Relaxed structures from a DFT study of RhF4 adsorbed on Si-terminated MnP-type RhSi(011) (axes b < a < c)

They can include metastable forms and reference structures, such as a clean host or a free molecule. Learned potentials proposed many of the starting structures, and made any amorphous part.

A slab (F4Rh49Si48), relaxed in rev-vdW-DF2 with the first 48 atoms held:
101
Lattice="13.2151 0 0 -5.5688 11.9845 0 0 0 22.5" pbc="T T F"
Si 12.645 1.027 6
Si 5.431 1.414 6
Si 7.949 4.023 6
Si 0.735 4.41 6
Si 3.253 7.019 6
Si 9.255 7.406 6
Si -1.443 10.016 6
Si 4.559 10.403 6
Rh 10.353 0.718 6.726
Rh 1.421 2.201 6.726
Rh 5.657 3.714 6.726
Rh 9.94 5.197 6.726
Rh 0.961 6.71 6.726
Rh 5.244 8.194 6.726
Rh -3.735 9.707 6.726
Rh 0.548 11.19 6.726
Rh 3.475 0.243 6.992
Rh 7.711 1.756 6.992
Rh -1.221 3.239 6.992
Rh 3.015 4.752 6.992
Rh 7.298 6.235 6.992
Rh -1.681 7.748 6.992
Rh 2.602 9.231 6.992
Rh 6.838 10.744 6.992
Si 3.701 2.543 7.718
Si 9.702 2.93 7.718
Si -0.995 5.539 7.718
Si 5.006 5.926 7.718
Si 7.524 8.535 7.718
Si 0.31 8.922 7.718
Si 2.828 11.531 7.718
Si -4.386 11.918 7.718
Si 0.161 2.173 8.795
Si 6.162 2.559 8.795
Si 8.68 5.169 8.795
Si 1.466 5.556 8.795
Si 3.984 8.165 8.795
Si -3.23 8.552 8.795
Si -0.712 11.161 8.795
Si 5.289 11.548 8.795
Rh 6.848 0.35 9.521
Rh 11.084 1.863 9.521
Rh 2.152 3.346 9.521
Rh 6.388 4.859 9.521
Rh -2.544 6.343 9.521
Rh 1.692 7.856 9.521
Rh 5.975 9.339 9.521
Rh -3.004 10.852 9.521
Rh 4.217 1.393 9.735
Rh 8.431 2.914 9.714
Rh -0.472 4.389 9.73
Rh 3.745 5.918 9.728
Rh 8.047 7.387 9.727
Rh -0.952 8.906 9.727
Rh 3.352 10.387 9.736
Rh 7.566 11.912 9.734
Si 10.439 4.091 10.444
Si 9.117 0.714 10.48
Si 1.915 1.078 10.509
Si 4.429 3.701 10.478
Si -0.271 6.697 10.504
Si 5.752 7.076 10.477
Si 8.258 9.694 10.48
Si 1.051 10.071 10.486
Si 0.935 3.457 11.612
Si 5.61 0.465 11.671
Si 11.671 0.795 11.661
Si 6.993 3.776 11.654
Si 9.466 6.449 11.692
Si 2.311 6.798 11.665
Si 4.74 9.451 11.665
Si -2.375 9.781 11.663
Rh -1.376 3.15 12.199
Rh 3.024 4.584 12.241
Rh 7.146 6.158 12.242
Rh 6.844 10.569 12.244
Rh 3.306 0.179 12.282
Rh 7.714 1.568 12.251
Rh -1.674 7.568 12.264
Rh 2.436 9.157 12.267
Rh 9.222 4.144 12.41
Rh 0.704 1.19 12.537
Rh 5.011 2.647 12.51
Rh 0.321 5.611 12.499
Rh 4.547 7.16 12.501
Rh 8.842 8.632 12.505
Rh -0.155 10.16 12.508
Rh 4.148 11.635 12.475
Si 5.248 4.952 13.043
Si 6.543 8.339 13.037
Si -4.146 10.941 13.044
Si 2.716 2.361 13.058
Si 0.529 7.93 13.066
Si 1.843 11.341 13.058
Si 9.913 1.974 13.193
Si -2.008 5.335 13.181
F 0.63 4.142 14.677
F -0.111 1.434 14.764
F 10.329 2.019 14.845
Rh -1.028 3.143 14.793
F -2.004 5.093 14.867

A slab (F4Rh49Si48), relaxed in rev-vdW-DF2 with the first 48 atoms held:
101
Lattice="13.2151 0 0 -5.5688 11.9845 0 0 0 22.5" pbc="T T F"
Si 12.645 1.027 6
Si 5.431 1.414 6
Si 7.949 4.023 6
Si 0.735 4.41 6
Si 3.253 7.019 6
Si 9.255 7.406 6
Si -1.443 10.016 6
Si 4.559 10.403 6
Rh 10.353 0.718 6.726
Rh 1.421 2.201 6.726
Rh 5.657 3.714 6.726
Rh 9.94 5.197 6.726
Rh 0.961 6.71 6.726
Rh 5.244 8.194 6.726
Rh -3.735 9.707 6.726
Rh 0.548 11.19 6.726
Rh 3.475 0.243 6.992
Rh 7.711 1.756 6.992
Rh -1.221 3.239 6.992
Rh 3.015 4.752 6.992
Rh 7.298 6.235 6.992
Rh -1.681 7.748 6.992
Rh 2.602 9.231 6.992
Rh 6.838 10.744 6.992
Si 3.701 2.543 7.718
Si 9.702 2.93 7.718
Si -0.995 5.539 7.718
Si 5.006 5.926 7.718
Si 7.524 8.535 7.718
Si 0.31 8.922 7.718
Si 2.828 11.531 7.718
Si -4.386 11.918 7.718
Si 0.161 2.173 8.795
Si 6.162 2.559 8.795
Si 8.68 5.169 8.795
Si 1.466 5.556 8.795
Si 3.984 8.165 8.795
Si -3.23 8.552 8.795
Si -0.712 11.161 8.795
Si 5.289 11.548 8.795
Rh 6.848 0.35 9.521
Rh 11.084 1.863 9.521
Rh 2.152 3.346 9.521
Rh 6.388 4.859 9.521
Rh -2.544 6.343 9.521
Rh 1.692 7.856 9.521
Rh 5.975 9.339 9.521
Rh -3.004 10.852 9.521
Rh 4.224 1.395 9.728
Rh 8.44 2.914 9.727
Rh -0.471 4.394 9.736
Rh 3.742 5.92 9.734
Rh 8.04 7.385 9.735
Rh -0.961 8.906 9.714
Rh 3.352 10.381 9.73
Rh 7.568 11.91 9.728
Si 1.047 10.084 10.445
Si 9.121 0.705 10.504
Si 1.929 1.084 10.477
Si 4.435 3.701 10.48
Si 10.443 4.079 10.486
Si -0.274 6.707 10.48
Si 5.738 7.07 10.509
Si 8.252 9.693 10.477
Si 4.758 9.448 11.612
Si 5.643 0.457 11.693
Si 11.704 0.806 11.665
Si 0.917 3.458 11.665
Si 7.017 3.789 11.663
Si 9.432 6.457 11.671
Si 2.279 6.787 11.661
Si -2.399 9.768 11.654
Rh 3.323 0.165 12.242
Rh 3.021 4.576 12.243
Rh 2.448 9.142 12.2
Rh 6.847 10.576 12.24
Rh 7.718 1.576 12.264
Rh -1.387 3.165 12.267
Rh 7.129 6.171 12.282
Rh -1.678 7.56 12.251
Rh -0.169 10.136 12.411
Rh 0.724 1.168 12.501
Rh 5.019 2.639 12.505
Rh 9.237 4.168 12.508
Rh 0.325 5.643 12.475
Rh 4.527 7.182 12.538
Rh 8.834 8.639 12.51
Rh 4.144 11.602 12.498
Si 2.72 2.347 13.037
Si 5.246 4.949 13.044
Si -4.144 10.944 13.043
Si 9.921 1.937 13.065
Si -1.98 5.348 13.059
Si 6.539 8.353 13.059
Si 0.52 7.965 13.193
Si 1.816 11.327 13.181
F 4.457 10.126 14.677
F 3.709 7.421 14.764
F 0.936 8.011 14.845
Rh 2.795 9.133 14.793
F 1.824 11.085 14.867
